Relaxed structures from a DFT study of Si at the coincidence interface of Cu(111) with C-terminated 3C-SiC(-1-1-1)

They can include metastable forms and reference structures, such as a clean host or a free molecule. Learned potentials proposed many of the starting structures, and made any amorphous part.

A slab (C36Cu90Si37, net moment 8.8 μB), relaxed in r2SCAN with the first 31 atoms held:
163
Lattice="8.8487 2.1895 0 -6.3205 6.5684 0 0 0 35.66" pbc="T T F"
C 0.001 0 13.914
C 5.888 1.47 13.917
C -2.095 2.189 13.915
C 0.859 2.925 13.917
C 3.794 3.649 13.915
C -1.263 5.109 13.92
C 1.683 5.848 13.915
C 4.634 6.553 13.917
C -3.376 7.29 13.915
Si -0.4 1.71 14.564
Si 2.542 2.425 14.586
Si 5.479 3.177 14.586
Si -2.523 3.885 14.578
Si 0.427 4.629 14.578
Si 3.36 5.345 14.586
Si -4.638 6.062 14.564
Si -1.692 6.812 14.578
Si 1.25 7.555 14.564
Cu 0.001 0 16.609
Cu 1.297 2.202 16.744
Cu 6.296 2.211 16.744
Cu 3.789 6.535 16.744
Cu -1.202 2.198 16.786
Cu 3.759 2.184 16.779
Cu 2.542 4.412 16.779
Cu 5.08 4.352 16.779
Cu -3.814 6.511 16.786
Cu 1.227 6.617 16.786
Cu -2.509 4.326 16.877
Cu 0.038 4.421 16.877
Cu -1.317 6.58 16.877
C 0.002 0 6.499
C 2.951 0.73 6.5
C -2.106 2.189 6.5
C 0.844 2.919 6.5
C 3.794 3.649 6.499
C -4.212 4.379 6.5
C -1.263 5.108 6.5
C 1.687 5.838 6.5
C -0.42 8.027 6.5
Si -0.42 1.703 6.935
Si 2.529 2.433 6.936
Si 5.479 3.162 6.936
Si -2.526 3.892 6.936
Si 0.423 4.622 6.936
Si 3.373 5.352 6.936
Si -4.633 6.082 6.935
Si -1.684 6.811 6.937
Si 1.265 7.541 6.935
C -0.42 1.703 8.879
C 2.529 2.433 8.88
C 5.479 3.161 8.88
C -2.526 3.891 8.881
C 0.423 4.623 8.881
C 3.374 5.352 8.88
C -4.633 6.082 8.879
C -1.685 6.811 8.881
C 1.265 7.541 8.879
Si 1.265 1.216 9.494
Si 4.213 1.946 9.496
Si 7.165 2.676 9.494
Si -0.84 3.406 9.497
Si 2.109 4.137 9.496
Si 5.059 4.864 9.496
Si -2.948 5.593 9.497
Si 0 6.326 9.497
Si 2.951 7.055 9.495
C 1.266 1.216 11.39
C 4.211 1.945 11.392
C 7.165 2.676 11.39
C -0.837 3.407 11.393
C 2.11 4.139 11.392
C 5.061 4.863 11.392
C -2.949 5.591 11.393
C -0.001 6.328 11.393
C 2.951 7.055 11.39
Si 0.001 0 12.015
Si 5.897 1.464 12.023
Si -2.1 2.19 12.022
Si 0.85 2.92 12.023
Si 3.794 3.649 12.023
Si -1.262 5.109 12.028
Si 1.684 5.843 12.022
Si 4.634 6.563 12.023
Si -3.372 7.293 12.022
Cu 0.016 1.451 18.832
Cu -5.071 5.826 18.832
Cu 1.261 8.045 18.832
Cu 2.539 1.446 18.87
Cu 5.058 1.479 18.889
Cu -1.252 3.644 18.901
Cu 1.281 3.634 18.889
Cu 3.792 3.647 18.885
Cu 6.324 3.663 18.871
Cu -2.537 5.826 18.901
Cu -0.004 5.849 18.901
Cu 2.513 5.835 18.871
Cu 5.037 5.828 18.889
Cu 1.263 0.721 20.914
Cu -2.535 2.92 20.945
Cu 0.008 2.908 20.938
Cu 2.537 2.907 20.946
Cu 5.056 2.926 20.946
Cu 7.586 2.92 20.915
Cu -3.807 5.101 20.937
Cu 1.262 5.098 20.947
Cu 3.779 5.1 20.945
Cu -2.524 7.296 20.945
Cu 0.001 7.305 20.939
Cu 2.52 7.297 20.914
Cu -1.266 5.104 20.957
Cu -1.271 2.182 22.991
Cu 1.264 2.175 22.995
Cu 3.793 2.18 23.012
Cu 6.317 2.188 22.995
Cu -2.541 4.373 23.006
Cu -0.006 4.364 23.007
Cu 2.52 4.363 23.011
Cu 5.046 4.374 23.01
Cu -3.798 6.559 22.992
Cu -1.265 6.563 23.008
Cu 1.258 6.558 22.993
Cu 3.778 6.556 22.993
Cu 2.522 8.749 22.981
Cu -0.008 1.45 25.045
Cu -5.063 5.824 25.045
Cu 1.252 8.015 25.046
Cu 2.521 1.445 25.069
Cu 5.051 1.451 25.075
Cu -1.278 3.636 25.07
Cu 1.255 3.632 25.074
Cu 3.783 3.638 25.082
Cu 6.312 3.64 25.068
Cu -2.536 5.832 25.07
Cu -0.006 5.823 25.071
Cu 2.515 5.826 25.069
Cu 5.042 5.829 25.072
Cu 1.24 0.707 27.107
Cu -2.538 2.895 27.135
Cu -0.014 2.911 27.12
Cu 2.511 2.895 27.136
Cu 5.053 2.905 27.135
Cu 7.583 2.897 27.107
Cu -3.796 5.09 27.12
Cu -1.275 5.092 27.129
Cu 1.257 5.101 27.136
Cu 3.774 5.102 27.134
Cu -2.549 7.283 27.136
Cu -0.018 7.277 27.122
Cu 2.517 7.297 27.108
Cu -1.259 2.146 29.182
Cu 1.236 2.144 29.184
Cu 3.789 2.171 29.167
Cu 6.333 2.173 29.183
Cu -2.536 4.35 29.165
Cu -0.007 4.372 29.166
Cu 2.508 4.351 29.166
Cu 5.035 4.372 29.166
Cu -3.839 6.546 29.182
Cu -1.291 6.55 29.166
Cu 1.262 6.58 29.183
Cu 3.762 6.576 29.183
Si 2.511 8.741 29.186

A slab (C36Cu90Si37, net moment 6.9 μB), relaxed in r2SCAN with the first 31 atoms held:
163
Lattice="8.8487 2.1895 0 -6.3205 6.5684 0 0 0 35.66" pbc="T T F"
C 0.001 0 13.914
C 5.888 1.47 13.917
C -2.095 2.189 13.915
C 0.859 2.925 13.917
C 3.794 3.649 13.915
C -1.263 5.109 13.92
C 1.683 5.848 13.915
C 4.634 6.553 13.917
C -3.376 7.29 13.915
Si -0.4 1.71 14.564
Si 2.542 2.425 14.586
Si 5.479 3.177 14.586
Si -2.523 3.885 14.578
Si 0.427 4.629 14.578
Si 3.36 5.345 14.586
Si -4.638 6.062 14.564
Si -1.692 6.812 14.578
Si 1.25 7.555 14.564
Cu 0.001 0 16.609
Cu 1.297 2.202 16.744
Cu 6.296 2.211 16.744
Cu 3.789 6.535 16.744
Cu -1.202 2.198 16.786
Cu 3.759 2.184 16.779
Cu 2.542 4.412 16.779
Cu 5.08 4.352 16.779
Cu -3.814 6.511 16.786
Cu 1.227 6.617 16.786
Cu -2.509 4.326 16.877
Cu 0.038 4.421 16.877
Cu -1.317 6.58 16.877
Si 1.265 1.217 5.228
C 0.088 0.083 6.33
C 2.836 0.763 6.33
C 0.873 2.804 6.33
C 5.899 1.467 6.449
C -1.268 5.104 6.45
C 1.695 5.837 6.449
C -2.094 2.186 6.549
C 3.785 3.641 6.549
C -4.215 4.391 6.549
Si 0.439 4.56 6.819
Si -1.747 6.83 6.819
Si 1.312 7.587 6.818
Si 5.48 3.158 6.953
Si -2.523 3.895 6.954
Si 3.369 5.353 6.953
Si -0.425 1.705 7.066
Si 2.533 2.437 7.066
Si -4.632 6.077 7.066
C 0.428 4.603 8.803
C -1.705 6.817 8.803
C 1.281 7.556 8.802
C -0.417 1.703 8.93
C 2.527 2.432 8.931
C 5.479 3.158 8.891
C -2.524 3.894 8.892
C 3.371 5.353 8.891
C -4.634 6.084 8.93
Si 0 6.326 9.411
Si 1.265 1.216 9.548
Si 4.219 1.935 9.503
Si 7.165 2.664 9.502
Si -0.833 3.417 9.504
Si 2.098 4.143 9.503
Si 5.059 4.864 9.505
Si -2.938 5.6 9.504
Si 2.939 7.056 9.502
C -0.001 6.328 11.343
C 1.265 1.216 11.419
C 4.215 1.94 11.394
C 7.164 2.67 11.392
C -0.834 3.413 11.395
C 2.104 4.143 11.394
C 5.061 4.863 11.395
C -2.943 5.594 11.395
C 2.944 7.055 11.392
Si -2.098 2.19 12.022
Si 0.849 2.924 12.032
Si 3.793 3.648 12.023
Si -1.256 5.115 12.023
Si 1.675 5.846 12.018
Si 4.634 6.565 12.022
Si -3.368 7.292 12.032
Si -0.421 8.024 12.018
Si 2.527 8.755 12.025
Cu 0.018 1.45 18.832
Cu -5.07 5.825 18.832
Cu 1.262 8.044 18.832
Cu 2.539 1.444 18.872
Cu 5.059 1.477 18.89
Cu -1.25 3.642 18.899
Cu 1.282 3.634 18.889
Cu 3.793 3.646 18.888
Cu 6.326 3.661 18.872
Cu -2.536 5.824 18.9
Cu -0.002 5.848 18.9
Cu 2.514 5.834 18.872
Cu 5.038 5.826 18.889
Cu 1.26 0.716 20.917
Cu -2.532 2.914 20.945
Cu 0.007 2.903 20.936
Cu 2.533 2.903 20.946
Cu 5.058 2.921 20.947
Cu 7.588 2.914 20.918
Cu -3.807 5.099 20.936
Cu 1.263 5.098 20.946
Cu 3.781 5.099 20.946
Cu -2.528 7.291 20.945
Cu 0.002 7.301 20.939
Cu 2.521 7.296 20.918
Cu -1.266 5.1 20.952
Cu -1.267 2.174 22.996
Cu 1.259 2.172 22.999
Cu 3.79 2.176 23.006
Cu 6.321 2.18 23
Cu -2.538 4.368 22.999
Cu -0.005 4.365 22.998
Cu 2.52 4.363 23.006
Cu 5.05 4.37 23.006
Cu -3.804 6.556 22.997
Cu -1.268 6.559 22.999
Cu 1.26 6.561 22.996
Cu 3.78 6.558 22.999
Cu 2.522 8.746 23
Cu -0.008 1.441 25.073
Cu 2.514 1.441 25.063
Cu 5.049 1.443 25.064
Cu -1.272 3.633 25.057
Cu 1.251 3.633 25.063
Cu 3.783 3.635 25.064
Cu 6.318 3.631 25.063
Cu -5.068 5.825 25.073
Cu -2.54 5.824 25.058
Cu -0.009 5.826 25.058
Cu 2.518 5.83 25.062
Cu 5.048 5.827 25.063
Cu 1.259 8.015 25.074
Cu -2.541 2.894 27.108
Cu -0.013 2.889 27.12
Cu 2.516 2.895 27.112
Cu 5.047 2.901 27.111
Cu -3.811 5.092 27.12
Cu -1.276 5.087 27.108
Cu 1.255 5.089 27.108
Cu 3.776 5.09 27.111
Cu -2.542 7.279 27.109
Cu -0.004 7.281 27.121
Cu 1.233 0.697 27.156
Cu 7.592 2.887 27.156
Cu 2.516 7.3 27.156
Cu -1.289 2.19 29.131
Cu 1.262 2.19 29.132
Cu 6.282 2.166 29.131
Cu -3.78 6.546 29.131
Cu 1.238 6.525 29.131
Cu 3.793 6.526 29.132
Cu 3.77 2.168 29.159
Cu 5.047 4.35 29.16
Cu -2.544 4.363 29.159
Cu -0.017 4.351 29.16
Cu 2.52 4.365 29.159
Cu -1.27 6.545 29.159
